Relaxed crystal structures

YNi2Zn2 (I4/mmm), relaxed in r2SCAN:
{"group": "I4/mmm", "cell": {"a": 3.927, "c": 10.21}, "sites": [["Y", "2a", 0, 0, 0], ["Ni", "4d", 0, 0.5, 0.25], ["Zn", "4e", 0, 0, 0.379]]}
